Relaxed structures: Pbcn Mo2C(111) on Fm-3m Cu(100)

1 cell of Mo2C(111) on 8 of Cu(100), with [10-1] along [010]; the film is strained by +4.4% and −0.6% in the plane and −1.3% along its normal. The learned potential PET-MAD placed the film on the substrate, for up to three pairs of terminations. DFT then relaxed up to 6 Å on each side of the interface, with the rest of the substrate held and the rest of the film rigid, and the same atoms of each slab alone.

The interface (16 C, 56 Cu and 32 Mo atoms), relaxed in r2SCAN+rVV10:
104
Lattice="-5.0479 5.0479 0 -2.5239 -7.5718 0 0 0 35.84" pbc="T T F"
Cu -2.524 -5.049 6.507
Cu -5.048 -2.525 6.507
Cu -2.524 -2.525 6.507
Cu -5.048 -0.001 6.507
Cu -2.524 -0.001 6.507
Cu 0 -0.001 6.507
Cu -5.048 2.523 6.507
Cu -2.524 2.523 6.507
Cu -3.787 -3.787 8.225
Cu -1.263 -3.787 8.225
Cu -6.31 -1.263 8.225
Cu -3.787 -1.263 8.225
Cu -1.263 -1.263 8.225
Cu -3.787 1.261 8.225
Cu -1.263 1.261 8.225
Cu -3.787 3.784 8.225
Cu -2.523 -7.571 10.003
Cu -5.047 -5.047 10.003
Cu -2.523 -5.047 10.003
Cu -5.047 -2.523 10.003
Cu -2.523 -2.523 10.003
Cu -5.047 0.001 10.003
Cu -2.523 0.001 10.003
Cu -5.047 2.525 10.003
Cu -3.786 -3.786 11.757
Cu -1.262 -3.786 11.757
Cu -6.31 -1.262 11.757
Cu -3.786 -1.262 11.757
Cu -1.262 -1.262 11.757
Cu -3.786 1.262 11.757
Cu -1.262 1.262 11.757
Cu -3.786 3.786 11.757
Cu -5.043 -0.037 13.446
Cu -2.562 -5.045 13.517
Cu -2.558 -2.49 13.536
Cu -2.494 -0.014 13.523
Cu -5.056 2.578 13.518
Cu -5.007 -2.579 13.6
Cu -7.517 -2.526 13.59
Cu -2.543 2.538 13.554
Cu -1.324 -3.742 15.127
Cu -3.804 -6.289 15.245
Cu -6.146 -1.173 15.248
Cu -3.907 1.145 15.166
Cu -3.693 -1.272 15.393
Cu -1.254 -1.205 15.41
Cu -3.742 3.708 15.452
Cu -3.768 -3.862 15.557
Cu -7.448 -2.244 16.855
Cu -2.773 1.927 17
Cu -5.267 2.258 16.992
Cu -1.833 -4.855 17.151
Cu -4.978 -2.381 17.19
Cu -2.537 -2.466 17.273
Cu -4.373 0.029 17.52
Cu -1.851 -0.198 18.025
Mo -3.973 3.613 18.563
Mo -3.85 -4.509 18.706
Mo -6.621 -1.423 19.198
C -3.672 -6.411 19.506
Mo -3.54 -1.642 19.526
C -4.904 -0.087 19.5
Mo -6.19 1.512 19.756
Mo -3.221 1.146 20.076
C -4.614 2.774 20.308
C -3.276 -3.534 20.375
Mo -0.98 -0.659 20.568
Mo -5.445 -3.546 20.92
Mo -3.137 -5.359 21.349
Mo -5.277 -0.621 21.585
Mo -2.888 -2.465 22.107
Mo -4.926 2.298 22.325
C -5.002 -2.431 22.617
C -1.241 -1.142 22.573
Mo -2.651 0.449 22.781
Mo -7.129 -2.414 23.157
C -3.492 -5.886 23.347
C -4.74 0.459 23.32
Mo -4.882 -4.324 23.571
Mo -1.819 -4.568 23.783
Mo -4.575 -1.375 24.33
Mo -1.587 -1.665 24.599
Mo -4.309 1.545 25.079
Mo -1.264 1.262 25.348
C -1.401 -3.513 25.543
C -5.196 -4.758 25.59
Mo -6.584 -3.176 25.785
Mo -3.503 -3.517 26.119
C -4.894 -1.914 26.321
C -1.093 -0.584 26.331
Mo -6.262 -0.316 26.516
Mo -3.223 -0.602 26.766
Mo -0.989 -2.451 27.282
Mo -2.928 2.231 27.631
Mo -0.642 0.389 28.108
Mo -5.116 -2.287 28.323
C -6.617 -0.819 28.633
Mo -2.93 -4.244 28.68
C -2.752 0.454 28.675
Mo -4.975 0.516 28.834
Mo -2.67 -1.46 29.244
C -4.984 -4.112 29.283
C -1.255 -3.021 29.43
Mo -4.561 3.325 29.368

The strained slab of Pbcn Mo2C(111) alone (16 C and 32 Mo atoms), relaxed in r2SCAN+rVV10:
48
Lattice="-5.0479 5.0479 0 -2.5239 -7.5718 0 0 0 24" pbc="T T F"
Mo -3.868 3.678 6.519
Mo -3.916 -4.646 6.81
Mo -6.523 -1.461 7.384
C -4.84 -0.097 7.405
C -1.121 1.051 7.42
Mo -3.49 -1.635 7.592
Mo -6.16 1.417 7.955
Mo -3.202 1.14 8.103
C -4.607 2.792 8.2
C -3.246 -3.573 8.33
Mo -0.978 -0.7 8.547
Mo -5.417 -3.541 8.846
Mo -3.081 -5.388 9.36
Mo -5.181 -0.636 9.595
Mo -2.859 -2.483 10.095
Mo -4.859 2.301 10.305
C -4.96 -2.471 10.617
C -1.192 -1.159 10.564
Mo -2.611 0.433 10.78
Mo -7.07 -2.438 11.157
C -4.695 0.465 11.327
C -3.434 -5.906 11.352
Mo -4.843 -4.344 11.568
Mo -1.767 -4.582 11.796
Mo -4.534 -1.384 12.328
Mo -1.545 -1.674 12.597
Mo -4.268 1.536 13.077
Mo -3.747 -6.319 13.346
C -1.36 -3.522 13.541
C -5.154 -4.767 13.588
Mo -6.543 -3.184 13.783
Mo -3.462 -3.526 14.117
C -4.853 -1.923 14.319
C -1.051 -0.593 14.329
Mo -6.221 -0.325 14.514
Mo -3.181 -0.611 14.764
Mo -0.947 -2.46 15.28
Mo -2.887 2.223 15.629
Mo -0.6 0.38 16.106
Mo -5.075 -2.296 16.321
C -6.576 -0.828 16.631
Mo -2.889 -4.253 16.678
C -2.711 0.445 16.673
Mo -4.934 0.508 16.832
Mo -2.629 -1.469 17.242
C -4.943 -4.12 17.282
C -1.214 -3.03 17.428
Mo -4.52 3.317 17.366

The interface (16 C, 56 Cu and 32 Mo atoms), relaxed in r2SCAN+rVV10:
104
Lattice="-5.0479 5.0479 0 -2.5239 -7.5718 0 0 0 38.4" pbc="T T F"
Cu -2.524 -5.049 7.647
Cu -5.048 -2.525 7.647
Cu -2.524 -2.525 7.647
Cu -5.048 -0.001 7.647
Cu -2.524 -0.001 7.647
Cu 0 -0.001 7.647
Cu -5.048 2.523 7.647
Cu -2.524 2.523 7.647
Cu -3.787 -3.787 9.365
Cu -1.263 -3.787 9.365
Cu -6.31 -1.263 9.365
Cu -3.787 -1.263 9.365
Cu -1.263 -1.263 9.365
Cu -3.787 1.261 9.365
Cu -1.263 1.261 9.365
Cu -3.787 3.784 9.365
Cu -2.523 -7.571 11.142
Cu -5.047 -5.047 11.142
Cu -2.523 -5.047 11.142
Cu -5.047 -2.523 11.142
Cu -2.523 -2.523 11.142
Cu -5.047 0.001 11.142
Cu -2.523 0.001 11.142
Cu -5.047 2.525 11.142
Cu -3.786 -3.786 12.896
Cu -1.262 -3.786 12.896
Cu -6.31 -1.262 12.896
Cu -3.786 -1.262 12.896
Cu -1.262 -1.262 12.896
Cu -3.786 1.262 12.896
Cu -1.262 1.262 12.896
Cu -3.786 3.786 12.896
Cu -2.521 -5.065 14.643
Cu -5.067 -5.02 14.64
Cu -2.517 -0.011 14.608
Cu -5.065 -2.49 14.739
Cu -2.496 -2.541 14.669
Cu -5.063 0.023 14.72
Cu -5.056 2.525 14.706
Cu -5.017 5.013 14.665
Cu -1.295 1.138 16.311
Cu -3.781 -3.861 16.378
Cu -3.645 -1.209 16.353
Cu -3.691 1.353 16.448
Cu -1.296 -3.778 16.513
Cu -6.489 -1.158 16.543
Cu -3.839 3.777 16.531
Cu -1.228 -1.266 16.561
Cu -5.021 -2.409 17.859
Cu -4.79 0.03 18.023
Cu -2.684 -2.613 18.247
Cu -3.688 -5.311 18.294
Cu -5.142 2.458 18.3
Cu -2.387 0.05 18.393
Cu -7.404 -2.522 18.678
Cu -5.567 -4.28 19.17
Mo -1.659 -4.695 19.523
Mo -4.468 -1.531 20.139
Mo -1.411 -1.705 20.375
C -6.622 -1.484 20.366
C -2.801 -0.171 20.35
Mo -4.181 1.336 20.704
Mo -1.198 1.151 20.885
C -5.127 -4.851 21.061
C -1.309 -3.633 21.182
Mo -6.549 -3.292 21.399
Mo -3.495 -3.588 21.575
Mo -6.119 -0.404 22.179
Mo -3.202 -0.716 22.43
Mo -0.892 -2.578 22.941
Mo -2.888 2.21 23.144
C -3.022 -2.581 23.367
C -4.277 3.782 23.391
Mo -0.628 0.321 23.612
Mo -5.108 -2.533 23.941
C -6.526 -0.958 24.155
C -2.734 0.352 24.161
Mo -2.876 -4.431 24.348
Mo -4.857 0.355 24.623
Mo -2.562 -1.5 25.135
Mo -4.621 3.258 25.404
Mo -2.314 1.411 25.889
Mo -6.808 -1.395 26.155
C -3.168 -4.876 26.354
C -4.435 1.411 26.363
Mo -4.568 -3.295 26.586
Mo -1.48 -3.638 26.944
C -6.648 -3.225 27.146
C -2.888 -2.052 27.142
Mo -4.257 -0.452 27.332
Mo -1.219 -0.753 27.559
Mo -3.996 2.492 28.099
Mo -3.552 -5.378 28.33
Mo -6.141 -2.251 28.966
Mo -3.157 -2.488 29.151
C -0.818 0.33 29.279
C -4.554 -0.962 29.466
Mo -5.954 0.624 29.54
Mo -3 0.401 29.709
Mo -0.634 -1.571 30.078
C -2.98 -4.269 30.206
C -4.371 1.895 30.248
Mo -5.151 -4.437 30.297
Mo -2.911 -6.162 30.837

The strained slab of Pbcn Mo2C(111) alone (16 C and 32 Mo atoms), relaxed in r2SCAN+rVV10:
48
Lattice="-5.0479 5.0479 0 -2.5239 -7.5718 0 0 0 25.6" pbc="T T F"
Mo -1.711 -4.729 7.196
C -6.684 -1.575 7.783
Mo -4.471 -1.445 7.785
C -2.751 -0.16 7.787
Mo -1.427 -1.736 7.969
Mo -4.115 1.363 8.299
C -5.071 -4.848 8.543
Mo -1.191 1.101 8.556
C -1.224 -3.659 8.73
Mo -6.456 -3.326 8.921
Mo -3.449 -3.588 9.069
Mo -6.078 -0.457 9.702
Mo -3.183 -0.735 9.943
Mo -0.878 -2.553 10.463
Mo -2.89 2.19 10.686
C -3.01 -2.606 10.898
C -4.251 3.792 10.911
Mo -0.621 0.332 11.115
Mo -5.081 -2.546 11.497
C -6.496 -0.966 11.693
C -2.712 0.342 11.697
Mo -2.859 -4.441 11.896
Mo -4.825 0.344 12.171
Mo -2.538 -1.513 12.67
Mo -4.597 3.245 12.939
Mo -2.29 1.397 13.424
Mo -6.784 -1.408 13.69
C -3.144 -4.889 13.889
C -4.411 1.397 13.898
Mo -4.544 -3.308 14.122
Mo -1.456 -3.651 14.48
C -6.624 -3.238 14.681
C -2.863 -2.066 14.677
Mo -4.233 -0.465 14.867
Mo -1.195 -0.766 15.094
Mo -3.971 2.479 15.634
Mo -3.527 -5.391 15.866
Mo -6.116 -2.264 16.501
Mo -3.132 -2.502 16.686
C -0.793 0.317 16.814
C -4.53 -0.976 17.001
Mo -5.93 0.611 17.075
Mo -2.975 0.388 17.244
Mo -0.61 -1.584 17.613
C -2.956 -4.282 17.742
Mo -5.127 -4.45 17.832
C -4.347 1.882 17.784
Mo -2.887 -6.175 18.372

The interface (16 C, 56 Cu and 32 Mo atoms), relaxed in r2SCAN+rVV10:
104
Lattice="-5.0479 5.0479 0 -2.5239 -7.5718 0 0 0 38.4" pbc="T T F"
Cu -2.524 -5.049 7.67
Cu -5.048 -2.525 7.67
Cu -2.524 -2.525 7.67
Cu -5.048 -0.001 7.67
Cu -2.524 -0.001 7.67
Cu 0 -0.001 7.67
Cu -5.048 2.523 7.67
Cu -2.524 2.523 7.67
Cu -3.787 -3.787 9.388
Cu -1.263 -3.787 9.388
Cu -6.31 -1.263 9.388
Cu -3.787 -1.263 9.388
Cu -1.263 -1.263 9.388
Cu -3.787 1.261 9.388
Cu -1.263 1.261 9.388
Cu -3.787 3.784 9.388
Cu -2.523 -7.571 11.166
Cu -5.047 -5.047 11.166
Cu -2.523 -5.047 11.166
Cu -5.047 -2.523 11.166
Cu -2.523 -2.523 11.166
Cu -5.047 0.001 11.166
Cu -2.523 0.001 11.166
Cu -5.047 2.525 11.166
Cu -3.786 -3.786 12.92
Cu -1.262 -3.786 12.92
Cu -6.31 -1.262 12.92
Cu -3.786 -1.262 12.92
Cu -1.262 -1.262 12.92
Cu -3.786 1.262 12.92
Cu -1.262 1.262 12.92
Cu -3.786 3.786 12.92
Cu -5.015 -5.053 14.712
Cu -2.544 -5.041 14.701
Cu -5.039 -2.538 14.664
Cu -2.535 -2.521 14.674
Cu -5.043 0.001 14.698
Cu -2.522 0.005 14.7
Cu -0.02 0 14.698
Cu -5.035 2.539 14.7
Cu -6.222 -3.749 16.438
Cu -1.313 -3.732 16.411
Cu -6.334 -1.277 16.391
Cu -3.746 1.262 16.438
Cu -3.806 -1.361 16.456
Cu -1.302 -1.239 16.472
Cu -3.782 -6.306 16.57
Cu -3.749 -3.779 16.579
Cu -5.144 0 17.97
Cu -5.012 2.6 18.072
Cu -7.414 -2.53 18.185
Cu -2.702 -0.194 18.236
Cu -5.055 -4.977 18.255
Cu -2.469 -5.099 18.401
Cu -2.359 -2.618 18.528
Cu -4.869 -2.334 18.627
C -1.524 -3.993 19.942
Mo -4.378 1.043 20.037
Mo -1.294 0.822 20.104
C -2.695 2.355 20.156
Mo -4.074 3.888 20.453
Mo -3.546 -3.947 20.615
C -4.936 -2.351 20.724
C -1.158 -1.082 20.808
Mo -6.356 -0.83 20.993
Mo -3.279 -1.066 21.229
Mo -1.003 -2.903 21.745
Mo -2.984 1.813 22.174
Mo -0.703 -0.071 22.637
Mo -5.219 -2.812 22.832
C -6.605 -1.258 23.023
C -2.823 -0.071 23.056
Mo -2.945 -4.725 23.246
Mo -4.905 -0.001 23.562
C -1.268 -3.472 23.773
C -5.056 -4.678 23.863
Mo -2.673 -1.906 24.018
Mo -4.679 2.892 24.296
Mo -2.357 1.03 24.813
Mo -6.946 -1.777 25.063
Mo -4.635 -3.648 25.579
Mo -1.588 -3.906 25.797
C -2.97 -2.334 26.027
C -4.235 3.945 26.034
Mo -4.35 -0.743 26.235
Mo -1.278 -1.083 26.606
C -6.457 -0.718 26.75
C -2.684 0.5 26.818
Mo -4.043 2.103 27.055
Mo -3.536 -5.763 27.232
Mo -6.272 -2.536 27.756
Mo -3.311 -2.83 28.016
Mo -6.001 0.345 28.492
Mo -2.849 0.055 28.851
C -3.119 -4.674 28.992
C -4.305 1.612 29.137
Mo -0.664 -1.773 29.267
Mo -5.253 -4.592 29.39
Mo -2.895 -6.583 29.755
C -6.566 -3.073 29.93
C -2.751 -1.739 29.895
Mo -4.915 -1.714 30.023
Mo -2.423 -3.6 30.526
Mo -5.035 0.747 30.814

The strained slab of Pbcn Mo2C(111) alone (16 C and 32 Mo atoms), relaxed in r2SCAN+rVV10:
48
Lattice="-5.0479 5.0479 0 -2.5239 -7.5718 0 0 0 24" pbc="T T F"
Mo -4.398 1.108 6.643
C -2.619 2.393 6.56
C -1.472 -4.091 6.659
Mo -1.206 0.836 6.784
Mo -6.438 -3.641 7.16
Mo -3.47 -3.954 7.322
C -4.813 -2.301 7.319
C -1.115 -1.092 7.286
Mo -6.272 -0.822 7.689
Mo -3.233 -1.001 7.877
Mo -5.939 2.19 8.338
Mo -2.891 1.856 8.701
Mo -0.683 -0.014 9.197
Mo -5.198 -2.823 9.453
C -6.562 -1.244 9.683
C -2.786 -0.033 9.668
Mo -2.909 -4.692 9.872
Mo -4.861 0.026 10.217
C -1.218 -3.441 10.383
C -5.009 -4.674 10.453
Mo -2.623 -1.881 10.639
Mo -4.617 2.88 10.911
Mo -2.327 1.039 11.416
Mo -6.905 -1.768 11.678
Mo -4.594 -3.639 12.193
Mo -1.547 -3.897 12.412
C -2.929 -2.325 12.642
C -4.194 3.954 12.649
Mo -4.309 -0.733 12.85
Mo -1.237 -1.074 13.221
C -6.416 -0.709 13.365
C -2.643 0.509 13.432
Mo -4.002 2.112 13.67
Mo -3.495 -5.753 13.846
Mo -6.231 -2.527 14.37
Mo -3.27 -2.821 14.63
Mo -5.96 0.354 15.107
Mo -2.808 0.064 15.466
C -3.078 -4.665 15.607
C -4.264 1.621 15.751
Mo -0.623 -1.764 15.882
Mo -5.212 -4.583 16.005
Mo -2.854 -6.574 16.369
C -6.524 -3.063 16.545
C -2.71 -1.73 16.51
Mo -4.873 -1.705 16.638
Mo -2.382 -3.591 17.141
Mo -4.994 0.756 17.428
